Relaxed structures: Fm-3m RaF2(111) on F-43m GaAs(111)A

3 cells of RaF2(111) on 4 of GaAs(111)A, with [11-2] along [10-1]; the film is strained by +2.6% and +2.6% in the plane and −2.1% along its normal. The learned potential PET-MAD placed the film on the substrate, for up to three pairs of terminations. DFT then relaxed up to 6 Å on each side of the interface, with the rest of the substrate held and the rest of the film rigid, and the same atoms of each slab alone.

The interface (28 As, 30 F, 28 Ga and 15 Ra atoms), relaxed in r2SCAN+rVV10:
101
Lattice="7.9899 0 0 3.9949 6.9194 0 0 0 53.76" pbc="T T F"
Ga 7.988 0.003 7.199
As 3.997 2.302 8.064
As 7.989 2.205 8.489
As 5.909 5.815 8.478
As 10.079 5.814 8.484
Ga 3.997 0.145 9.146
Ga 2.13 3.381 9.141
Ga 5.86 3.387 9.145
Ga 4.004 6.919 9.707
As 5.996 3.461 11.674
As 9.984 3.462 11.671
As 7.991 6.913 11.673
As 3.994 6.918 12.009
Ga 1.998 1.153 12.562
Ga 5.992 1.153 12.562
Ga 3.995 4.613 12.562
Ga 7.99 4.613 12.562
As 1.998 1.153 15.009
As 5.992 1.153 15.009
As 3.995 4.613 15.009
As 7.99 4.613 15.009
Ga 3.995 2.307 15.824
Ga 7.99 2.307 15.824
Ga 5.992 5.766 15.824
Ga 9.987 5.766 15.824
As 3.995 2.307 18.271
As 7.99 2.307 18.271
As 5.992 5.766 18.271
As 9.987 5.766 18.271
Ga 0 0 19.086
Ga 3.995 0 19.086
Ga 1.998 3.46 19.086
Ga 5.992 3.46 19.086
As 0 0 21.533
As 3.995 0 21.533
As 1.998 3.46 21.533
As 5.992 3.46 21.533
Ga 1.998 1.153 22.348
Ga 5.992 1.153 22.348
Ga 3.995 4.613 22.348
Ga 7.99 4.613 22.348
As 1.964 1.146 24.793
As 5.991 1.144 24.788
As 4.016 4.616 24.786
As 7.988 4.626 24.808
Ga 3.975 2.292 25.557
Ga 10.01 5.76 25.63
Ga 7.965 2.313 25.652
Ga 5.993 5.78 25.687
As 3.944 2.282 28.046
As 7.918 2.089 28.147
As 10.295 5.917 28.081
Ga 6.031 3.581 28.155
Ga 9.815 3.581 28.158
As 5.77 5.942 28.159
Ga 8.051 6.716 28.524
F 8.2 6.774 30.486
F 4.394 4.368 31.123
F 8.4 2.133 31.425
Ra 11.156 6.715 31.553
Ra 3.022 2.167 31.692
Ra 7.001 4.359 31.685
F 5.64 1.984 32.467
F 9.659 4.579 32.455
F 5.82 6.686 32.495
F 3.037 2.121 34.349
F 7.018 4.384 34.338
F 11.061 6.703 34.282
Ra 5.715 2.073 35.18
Ra 9.699 4.419 35.177
Ra 5.693 6.713 35.191
F 8.362 2.093 36.036
F 4.367 4.4 36.036
F 8.362 6.706 36.036
F 5.701 2.096 37.912
F 9.696 4.403 37.912
F 5.701 6.709 37.912
Ra 8.364 2.096 38.771
Ra 4.369 4.402 38.771
Ra 8.364 6.709 38.771
F 3.035 2.093 39.627
F 7.03 4.4 39.627
F 11.025 6.706 39.627
F 8.364 2.096 41.504
F 4.369 4.403 41.504
F 8.364 6.709 41.504
Ra 3.038 2.096 42.363
Ra 7.033 4.402 42.363
Ra 11.028 6.709 42.363
F 5.7 2.094 43.302
F 9.695 4.401 43.302
F 5.7 6.707 43.302
F 3.026 2.085 45.077
F 7.021 4.392 45.077
F 11.016 6.698 45.077
Ra 5.686 2.083 46.051
Ra 9.68 4.39 46.051
Ra 5.686 6.696 46.051
F 8.353 2.079 46.638
F 4.358 4.385 46.638
F 8.353 6.692 46.638

The strained slab of Fm-3m RaF2(111) alone (30 F and 15 Ra atoms), relaxed in r2SCAN+rVV10:
45
Lattice="7.9899 0 0 3.9949 6.9194 0 0 0 28.8" pbc="T T F"
F 8.257 2.049 6.545
F 4.262 4.355 6.545
F 8.257 6.662 6.545
Ra 2.93 2.051 7.259
Ra 6.925 4.357 7.259
Ra 10.92 6.664 7.259
F 5.594 2.049 8.13
F 9.589 4.356 8.13
F 5.594 6.662 8.13
F 2.932 2.05 9.951
F 6.927 4.357 9.951
F 10.922 6.663 9.951
Ra 5.595 2.051 10.835
Ra 9.59 4.357 10.835
Ra 5.595 6.664 10.835
F 8.259 2.05 11.693
F 4.264 4.357 11.693
F 8.259 6.663 11.693
F 5.598 2.053 13.57
F 9.593 4.36 13.57
F 5.598 6.666 13.57
Ra 8.261 2.053 14.428
Ra 4.266 4.359 14.428
Ra 8.261 6.666 14.428
F 2.932 2.05 15.285
F 6.927 4.357 15.285
F 10.922 6.663 15.285
F 8.261 2.053 17.161
F 4.266 4.36 17.161
F 8.261 6.666 17.161
Ra 2.935 2.053 18.02
Ra 6.93 4.359 18.02
Ra 10.925 6.666 18.02
F 5.597 2.051 18.959
F 9.592 4.357 18.959
F 5.597 6.664 18.959
F 2.924 2.042 20.735
F 6.918 4.348 20.735
F 10.913 6.655 20.735
Ra 5.582 2.04 21.708
Ra 9.577 4.347 21.708
Ra 5.582 6.653 21.708
F 8.25 2.036 22.295
F 4.255 4.342 22.295
F 8.25 6.649 22.295

The interface (28 As, 30 F, 28 Ga and 15 Ra atoms), relaxed in r2SCAN+rVV10:
101
Lattice="7.9899 0 0 3.9949 6.9194 0 0 0 53.76" pbc="T T F"
As 4.051 2.331 6.73
As 7.944 2.33 6.732
As 5.997 5.704 6.727
Ga 0.418 0.232 7.828
Ga 3.59 0.231 7.825
Ga 2.004 2.982 7.826
Ga 5.997 3.459 7.807
As 9.989 3.481 10.235
As 8.008 6.909 10.238
As 11.969 6.908 10.238
As 5.994 3.458 10.261
Ga 1.998 1.155 11.063
Ga 5.993 1.17 11.059
Ga 4.011 4.605 11.06
Ga 7.975 4.605 11.059
As 1.998 1.153 13.517
As 5.992 1.153 13.517
As 3.995 4.613 13.517
As 7.99 4.613 13.517
Ga 3.995 2.307 14.332
Ga 7.99 2.307 14.332
Ga 5.992 5.766 14.332
Ga 9.987 5.766 14.332
As 3.995 2.307 16.778
As 7.99 2.307 16.778
As 5.992 5.766 16.778
As 9.987 5.766 16.778
Ga 0 0 17.594
Ga 3.995 0 17.594
Ga 1.998 3.46 17.594
Ga 5.992 3.46 17.594
As 0 0 20.04
As 3.995 0 20.04
As 1.998 3.46 20.04
As 5.992 3.46 20.04
Ga 1.998 1.153 20.856
Ga 5.992 1.153 20.856
Ga 3.995 4.613 20.856
Ga 7.99 4.613 20.856
As 1.998 1.153 23.302
As 5.992 1.153 23.302
As 3.995 4.613 23.302
As 7.99 4.613 23.302
Ga 8.005 2.314 24.04
Ga 3.983 2.315 24.051
Ga 9.987 5.752 24.052
Ga 5.991 5.767 24.353
As 3.995 2.295 26.475
As 7.926 2.282 26.458
As 9.985 5.785 26.478
Ga 9.95 3.446 26.704
As 5.995 5.774 27.092
Ga 4.214 0.123 27.632
Ga 7.776 0.119 27.631
Ga 5.962 3.227 27.624
As 5.983 1.16 29.18
F 8.632 1.187 31.08
F 4.513 3.54 31.062
F 8.517 5.725 31.06
Ra 3.255 1.176 31.846
Ra 7.204 3.471 31.852
Ra 11.204 5.804 31.854
F 9.884 3.493 32.724
F 5.889 5.783 32.722
F 5.877 1.176 32.767
F 3.213 1.176 34.525
F 7.209 3.481 34.531
F 11.205 5.793 34.531
Ra 5.877 1.177 35.435
Ra 9.871 3.483 35.414
Ra 5.877 5.791 35.415
F 8.537 1.176 36.276
F 4.542 3.483 36.276
F 8.537 5.789 36.276
F 5.876 1.179 38.153
F 9.871 3.486 38.153
F 5.876 5.792 38.153
Ra 8.539 1.179 39.012
Ra 4.544 3.486 39.012
Ra 8.539 5.792 39.012
F 3.21 1.176 39.868
F 7.205 3.483 39.868
F 11.2 5.789 39.868
F 8.539 1.179 41.745
F 4.544 3.486 41.745
F 8.539 5.792 41.745
Ra 3.213 1.179 42.603
Ra 7.208 3.486 42.603
Ra 11.203 5.792 42.603
F 5.875 1.177 43.543
F 9.87 3.484 43.543
F 5.875 5.79 43.543
F 3.201 1.168 45.318
F 7.196 3.475 45.318
F 11.191 5.781 45.318
Ra 5.86 1.166 46.291
Ra 9.855 3.473 46.291
Ra 5.86 5.779 46.291
F 8.528 1.162 46.878
F 4.533 3.468 46.878
F 8.528 5.775 46.878
